Relaxed surfaces of Rh7Si6Te8 (P21/c)

Miller indices refer to the conventional cell with roughly a = 20.5 Å, b = 6.3 Å, c = 6.3 Å, beta = 93.7°. A slab's termination, or an adsorbate's site, needn't be the most stable one. Unless it was free, the lattice is the bulk crystal's, which may come from another functional.

A (100) slab with O added as an adsorbate (1 O, 14 Rh, 12 Si and 16 Te atoms), relaxed in RPBE with the first 32 atoms held:
43
Lattice="6.3815 0 0 0 6.3965 0 0 0 33.4391" pbc="T T F"
Te 2.33 0.351 5.894
Te 0.861 3.549 5.894
Rh 3.133 2.639 6.906
Rh 0.058 5.838 6.906
Te 5.585 1.851 7.539
Te 3.987 5.049 7.539
Te 2.461 1.915 9.346
Te 0.73 5.113 9.346
Rh 6.304 2.639 10.125
Rh 3.268 5.838 10.125
Si 5.409 0.415 10.577
Si 4.163 3.613 10.577
Si 2.214 0.147 12.165
Si 0.976 3.345 12.165
Rh 0.074 1.139 12.599
Rh 3.116 4.337 12.599
Te 3.917 1.843 13.377
Te 5.655 5.041 13.377
Te 0.726 1.841 15.172
Te 2.464 5.039 15.172
Rh 3.263 1.136 15.945
Rh 6.309 4.334 15.945
Si 5.401 0.142 16.384
Si 4.171 3.34 16.384
Si 2.211 0.428 17.981
Si 0.98 3.626 17.981
Rh 3.119 2.633 18.42
Rh 0.072 5.831 18.42
Te 5.655 1.928 19.193
Te 3.917 5.126 19.193
Te 2.464 1.926 20.988
Te 0.727 5.124 20.988
Rh 6.319 2.62 21.745
Rh 3.263 5.841 21.793
Si 5.382 0.423 22.224
Si 4.179 3.598 22.168
Si 1.018 3.284 23.772
Si 2.183 0.009 23.862
Rh 0.047 1.043 24.176
Rh 3.202 4.139 24.151
Te 5.897 4.999 25.138
O 2.845 0.581 25.291
Te 4.189 2.132 25.477

A (100) slab with O added as an adsorbate (1 O, 14 Rh, 12 Si and 16 Te atoms), relaxed in RPBE with the first 32 atoms held:
43
Lattice="6.3815 0 0 0 6.3965 0 0 0 33.4391" pbc="T T F"
Te 2.33 0.351 5.894
Te 0.861 3.549 5.894
Rh 3.133 2.639 6.906
Rh 0.058 5.838 6.906
Te 5.585 1.851 7.539
Te 3.987 5.049 7.539
Te 2.461 1.915 9.346
Te 0.73 5.113 9.346
Rh 6.304 2.639 10.125
Rh 3.268 5.838 10.125
Si 5.409 0.415 10.577
Si 4.163 3.613 10.577
Si 2.214 0.147 12.165
Si 0.976 3.345 12.165
Rh 0.074 1.139 12.599
Rh 3.116 4.337 12.599
Te 3.917 1.843 13.377
Te 5.655 5.041 13.377
Te 0.726 1.841 15.172
Te 2.464 5.039 15.172
Rh 3.263 1.136 15.945
Rh 6.309 4.334 15.945
Si 5.401 0.142 16.384
Si 4.171 3.34 16.384
Si 2.211 0.428 17.981
Si 0.98 3.626 17.981
Rh 3.119 2.633 18.42
Rh 0.072 5.831 18.42
Te 5.655 1.928 19.193
Te 3.917 5.126 19.193
Te 2.464 1.926 20.988
Te 0.727 5.124 20.988
Rh 6.317 2.62 21.709
Rh 3.267 5.84 21.793
Si 4.212 3.604 22.106
Si 5.383 0.44 22.207
Si 1.007 3.296 23.758
Si 2.888 0.016 24.061
Rh 0.101 1.082 24.139
Rh 3.29 4.067 24.126
Te 5.73 4.951 25.049
O 1.719 0.234 25.17
Te 4.267 1.879 25.199

A (100) slab (14 Rh, 12 Si and 16 Te atoms), relaxed in RPBE with the first 32 atoms held:
42
Lattice="6.3815 0 0 0 6.3965 0 0 0 33.4391" pbc="T T F"
Te 2.33 0.351 5.894
Te 0.861 3.549 5.894
Rh 3.133 2.639 6.906
Rh 0.058 5.838 6.906
Te 5.585 1.851 7.539
Te 3.987 5.049 7.539
Te 2.461 1.915 9.346
Te 0.73 5.113 9.346
Rh 6.304 2.639 10.125
Rh 3.268 5.838 10.125
Si 5.409 0.415 10.577
Si 4.163 3.613 10.577
Si 2.214 0.147 12.165
Si 0.976 3.345 12.165
Rh 0.074 1.139 12.599
Rh 3.116 4.337 12.599
Te 3.917 1.843 13.377
Te 5.655 5.041 13.377
Te 0.726 1.841 15.172
Te 2.464 5.039 15.172
Rh 3.263 1.136 15.945
Rh 6.309 4.334 15.945
Si 5.401 0.142 16.384
Si 4.171 3.34 16.384
Si 2.211 0.428 17.981
Si 0.98 3.626 17.981
Rh 3.119 2.633 18.42
Rh 0.072 5.831 18.42
Te 5.655 1.928 19.193
Te 3.917 5.126 19.193
Te 2.464 1.926 20.988
Te 0.727 5.124 20.988
Rh 6.312 2.624 21.757
Rh 3.263 5.822 21.757
Si 5.398 0.411 22.217
Si 4.176 3.608 22.216
Si 2.252 0.148 23.799
Si 0.948 3.344 23.797
Rh 0.066 1.051 24.172
Rh 3.133 4.249 24.172
Te 3.812 1.844 25.12
Te 5.773 5.041 25.119

A (100) slab with CO added as an adsorbate (1 C, 1 O, 14 Rh, 12 Si and 16 Te atoms), relaxed in RPBE with the first 32 atoms held:
44
Lattice="6.3815 0 0 0 6.3965 0 0 0 33.4391" pbc="T T F"
Te 2.33 0.351 5.894
Te 0.861 3.549 5.894
Rh 3.133 2.639 6.906
Rh 0.058 5.838 6.906
Te 5.585 1.851 7.539
Te 3.987 5.049 7.539
Te 2.461 1.915 9.346
Te 0.73 5.113 9.346
Rh 6.304 2.639 10.125
Rh 3.268 5.838 10.125
Si 5.409 0.415 10.577
Si 4.163 3.613 10.577
Si 2.214 0.147 12.165
Si 0.976 3.345 12.165
Rh 0.074 1.139 12.599
Rh 3.116 4.337 12.599
Te 3.917 1.843 13.377
Te 5.655 5.041 13.377
Te 0.726 1.841 15.172
Te 2.464 5.039 15.172
Rh 3.263 1.136 15.945
Rh 6.309 4.334 15.945
Si 5.401 0.142 16.384
Si 4.171 3.34 16.384
Si 2.211 0.428 17.981
Si 0.98 3.626 17.981
Rh 3.119 2.633 18.42
Rh 0.072 5.831 18.42
Te 5.655 1.928 19.193
Te 3.917 5.126 19.193
Te 2.464 1.926 20.988
Te 0.727 5.124 20.988
Rh 6.307 2.641 21.75
Rh 3.248 5.811 21.755
Si 5.378 0.42 22.191
Si 4.173 3.605 22.243
Si 2.235 0.233 23.772
Si 0.864 3.41 23.807
Rh 0.034 1.108 24.14
Rh 3.062 4.396 24.311
Te 3.908 1.873 24.994
Te 5.667 5.12 25.054
C 2.561 4.708 26.132
O 2.362 4.835 27.264

A (100) slab with CO added as an adsorbate (1 C, 1 O, 14 Rh, 12 Si and 16 Te atoms), relaxed in RPBE with the first 36 atoms held:
44
Lattice="6.3815 0 0 0 6.3965 0 0 0 33.4391" pbc="T T F"
Te 3.808 1.842 5.812
Te 5.764 5.04 5.812
Rh 0.064 1.048 6.762
Rh 3.127 4.246 6.762
Si 2.25 0.145 7.131
Si 0.94 3.343 7.131
Si 5.4 0.414 8.718
Si 4.172 3.613 8.718
Rh 6.307 2.63 9.173
Rh 3.265 5.828 9.173
Te 2.464 1.926 9.951
Te 0.727 5.124 9.951
Te 5.655 1.928 11.746
Te 3.917 5.126 11.746
Rh 3.119 2.633 12.519
Rh 0.072 5.831 12.519
Si 2.211 0.428 12.958
Si 0.98 3.626 12.958
Si 5.401 0.142 14.555
Si 4.171 3.34 14.555
Rh 3.263 1.136 14.994
Rh 6.309 4.334 14.994
Te 0.726 1.841 15.767
Te 2.464 5.039 15.767
Te 3.917 1.843 17.562
Te 5.655 5.041 17.562
Rh 0.074 1.139 18.34
Rh 3.116 4.337 18.34
Si 2.214 0.147 18.774
Si 0.976 3.345 18.774
Si 5.409 0.415 20.362
Si 4.163 3.613 20.362
Rh 6.304 2.639 20.814
Rh 3.268 5.838 20.814
Te 2.461 1.915 21.593
Te 0.73 5.113 21.593
Te 5.606 1.86 23.392
Te 3.948 4.983 23.353
Rh 3.165 2.584 24.027
Rh 0.015 5.772 24.208
Te 2.447 0.316 25.086
Te 0.971 3.406 25.175
C 5.827 6.081 25.973
O 5.543 6.238 27.084
